Relaxed structures: I4/mmm Pt2Si(112) on Fm-3m K2O(110)

4 cells of Pt2Si(112) on 3 of K2O(110), with [11-1] along [1-1-2]; the film is strained by −1.5% and −4.9% in the plane and +3.6% along its normal. The learned potential PET-MAD placed the film on the substrate, for up to three pairs of terminations. DFT then relaxed up to 6 Å on each side of the interface, with the rest of the substrate held and the rest of the film rigid, and the same atoms of each slab alone.

The interface (54 K, 27 O, 48 Pt and 24 Si atoms), relaxed in r2SCAN+rVV10:
153
Lattice="4.477 6.3315 0 -8.9541 6.3315 0 0 0 44.8" pbc="T T F"
K -6.712 4.839 6.856
K -2.235 4.839 6.856
K 2.242 4.839 6.856
K -6.715 7.825 6.858
K -2.237 7.825 6.858
K 2.24 7.825 6.858
O -4.48 6.33 7.135
O -0.002 6.33 7.135
O 4.475 6.33 7.135
O -2.243 3.165 9.049
O 2.234 3.165 9.049
O -2.243 9.497 9.049
K -0.002 1.598 9.182
K -4.476 4.733 9.185
K 0.001 4.733 9.185
K -4.479 7.929 9.182
K -0.002 7.929 9.182
K -4.476 11.064 9.185
O 0 0 11.397
K -2.239 1.583 11.397
K -6.716 4.749 11.397
K -2.239 4.749 11.397
K 2.239 4.749 11.397
O -4.477 6.332 11.397
O 0 6.332 11.397
K -6.716 7.914 11.397
K -2.239 7.914 11.397
K 0 1.583 13.636
O -2.239 3.166 13.636
O 2.239 3.166 13.636
K -4.477 4.749 13.636
K 0 4.749 13.636
K -4.477 7.914 13.636
K 0 7.914 13.636
O -2.239 9.497 13.636
K -4.477 11.08 13.636
O 0 0 15.874
K -2.239 1.583 15.874
K -6.716 4.749 15.874
K -2.239 4.749 15.874
K 2.239 4.749 15.874
O -4.477 6.332 15.874
O 0 6.332 15.874
K -6.716 7.914 15.874
K -2.239 7.914 15.874
K 0 1.583 18.113
O -2.239 3.166 18.113
O 2.239 3.166 18.113
K -4.477 4.749 18.113
K 0 4.749 18.113
K -4.477 7.914 18.113
K 0 7.914 18.113
O -2.239 9.497 18.113
K -4.477 11.08 18.113
K -2.291 4.75 20.328
K 2.292 4.755 20.33
O 0.009 6.337 20.339
K -6.776 7.91 20.33
K -2.181 7.91 20.326
O 0.001 0.002 20.404
K -2.225 1.58 20.367
O -4.488 6.333 20.356
K -2.252 11.082 20.372
K -0.003 4.774 22.433
K -4.471 7.946 22.408
O -2.196 3.204 22.53
O -6.704 9.503 22.515
O -2.295 9.467 22.544
K -0.015 1.642 22.703
K -4.521 4.698 22.674
K 0.043 7.987 22.652
K -4.469 11.08 22.706
K -2.05 4.795 24.717
K -6.38 7.835 24.724
K -2.441 7.78 24.737
K 1.895 4.758 24.756
O -0.002 6.537 24.801
O -4.492 6.029 24.931
O -8.86 6.382 24.871
K -2.299 1.695 25.128
K -2.206 10.868 25.055
Si -8.872 6.391 26.528
Pt -0.082 6.721 27.032
Pt -4.548 5.532 27.107
Pt 0.05 2.377 27.504
Si 0.093 9.335 27.474
Pt -4.333 10.404 27.52
Pt -2.249 3.969 27.641
Pt 2.514 5.622 27.584
Si -2.354 6.312 27.621
Pt -6.8 7.144 27.598
Si -6.626 9.553 27.575
Pt -2.111 8.658 27.653
Si 1.128 6.487 29.272
Si -5.492 6.385 29.429
Pt -5.428 4.072 29.509
Pt -1.028 0.863 29.638
Pt -3.298 2.435 29.625
Si -1.008 3.224 29.563
Pt 1.223 4.083 29.592
Pt -7.77 5.633 29.639
Pt -1.042 5.655 29.585
Pt -5.517 8.784 29.598
Si -3.248 9.613 29.551
Pt -3.295 7.188 29.656
Si -4.357 3.28 31.642
Si -8.86 6.441 31.648
Pt -2.129 8.863 31.639
Si -6.614 9.616 31.643
Pt 0.099 2.503 31.66
Pt -2.102 4.074 31.659
Pt -4.397 5.656 31.667
Pt 2.307 5.667 31.652
Si -2.126 6.455 31.666
Pt -6.587 7.22 31.654
Pt 0.126 7.217 31.658
Pt -4.365 10.381 31.663
Pt -0.984 0.914 33.732
Pt -3.256 2.521 33.733
Si -1.001 3.299 33.747
Pt -5.461 4.08 33.732
Pt 1.255 4.08 33.732
Pt -7.733 5.687 33.733
Pt -1.018 5.687 33.733
Si -5.479 6.465 33.747
Si 1.237 6.464 33.747
Pt -3.223 7.245 33.732
Pt -5.495 8.852 33.733
Si -3.24 9.63 33.747
Pt 0.132 2.553 35.795
Pt -2.083 4.119 35.794
Pt -4.346 5.719 35.795
Pt 2.37 5.719 35.795
Pt -6.56 7.285 35.794
Pt 0.156 7.285 35.794
Pt -2.107 8.884 35.795
Pt -4.321 10.45 35.794
Si -4.335 3.333 35.892
Si -8.812 6.498 35.892
Si -2.096 6.498 35.892
Si -6.573 9.664 35.892
Pt -0.954 0.975 37.882
Pt -3.194 2.563 37.873
Pt -5.431 4.141 37.882
Pt 1.285 4.141 37.882
Pt -7.671 5.728 37.873
Pt -0.955 5.728 37.873
Pt -3.192 7.306 37.882
Pt -5.432 8.894 37.873
Si -0.956 3.353 37.951
Si -5.433 6.519 37.951
Si 1.283 6.519 37.951
Si -3.194 9.685 37.951

The strained slab of I4/mmm Pt2Si(112) alone (48 Pt and 24 Si atoms), relaxed in r2SCAN+rVV10:
72
Lattice="4.477 6.3315 0 -8.9541 6.3315 0 0 0 24" pbc="T T F"
Si -4.347 3.309 6.715
Si -8.824 6.475 6.715
Si -2.108 6.475 6.715
Si -6.585 9.641 6.715
Pt 0.143 2.509 6.853
Pt -2.12 4.109 6.853
Pt -4.334 5.675 6.853
Pt 2.381 5.675 6.853
Pt -6.597 7.275 6.853
Pt 0.118 7.275 6.853
Pt -2.096 8.841 6.853
Pt -4.359 10.441 6.853
Si -0.988 3.311 8.844
Si -5.465 6.477 8.844
Si 1.25 6.477 8.844
Si -3.227 9.643 8.844
Pt -0.975 0.927 8.893
Pt -3.24 2.529 8.893
Pt -5.452 4.093 8.893
Pt 1.264 4.093 8.893
Pt -7.717 5.695 8.893
Pt -1.001 5.695 8.893
Pt -3.213 7.259 8.893
Pt -5.479 8.861 8.893
Si -4.344 3.314 10.941
Si -8.821 6.48 10.941
Si -2.105 6.48 10.941
Si -6.582 9.646 10.941
Pt 0.116 2.535 10.96
Pt -2.088 4.094 10.96
Pt -4.361 5.701 10.96
Pt 2.354 5.701 10.96
Pt -6.565 7.259 10.96
Pt 0.15 7.259 10.96
Pt -2.123 8.867 10.96
Pt -4.327 10.425 10.96
Pt -0.966 0.934 13.032
Pt -3.238 2.541 13.034
Si -0.983 3.319 13.048
Pt -5.443 4.1 13.032
Pt 1.273 4.1 13.032
Pt -7.715 5.707 13.034
Pt -0.999 5.707 13.034
Si -5.46 6.484 13.048
Si 1.255 6.484 13.048
Pt -3.204 7.265 13.032
Pt -5.476 8.872 13.034
Si -3.222 9.65 13.048
Pt 0.15 2.573 15.096
Pt -2.064 4.139 15.095
Pt -4.327 5.739 15.096
Pt 2.388 5.738 15.096
Pt -6.541 7.304 15.095
Pt 0.174 7.304 15.095
Pt -2.089 8.904 15.096
Pt -4.303 10.47 15.095
Si -4.316 3.353 15.193
Si -8.793 6.518 15.193
Si -2.078 6.518 15.193
Si -6.555 9.684 15.193
Pt -0.936 0.995 17.183
Pt -3.175 2.582 17.174
Pt -5.413 4.16 17.183
Pt 1.303 4.16 17.183
Pt -7.652 5.748 17.174
Pt -0.937 5.748 17.174
Pt -3.174 7.326 17.183
Pt -5.414 8.914 17.174
Si -0.938 3.373 17.252
Si -5.415 6.539 17.252
Si 1.301 6.539 17.252
Si -3.176 9.705 17.252
